Relaxed surfaces of CuInO2 (R-3m)

Miller indices refer to the conventional cell with roughly a = 3.3 Å, c = 17.4 Å. A slab's termination, or an adsorbate's site, needn't be the most stable one. Unless it was free, the lattice is the bulk crystal's, which may come from another functional.

A (01-12) slab (6 Cu, 6 In and 12 O atoms), relaxed in r2SCAN:
24
Lattice="3.3074 0 0 0 6.0803 0 0 0 29.0857" pbc="T T F"
O 0 2.588 7.211
In 1.654 1.464 7.823
Cu 0 4.32 7.786
O 0 0.023 8.238
O 1.654 1.624 9.966
In 0 0.297 10.443
Cu 1.654 3.353 10.551
O 1.654 5.106 11.046
O 0 0.75 12.596
Cu 0 2.496 13.146
In 1.654 5.546 13.192
O 0 4.226 13.746
O 1.654 5.919 15.34
Cu 1.654 1.569 15.939
In 0 4.598 15.893
O 1.654 3.315 16.49
O 0 5.039 18.039
Cu 0 0.712 18.535
In 1.654 3.767 18.642
O 0 2.441 19.119
O 1.654 4.042 20.847
In 0 2.601 21.263
Cu 1.654 5.825 21.299
O 1.654 1.477 21.874
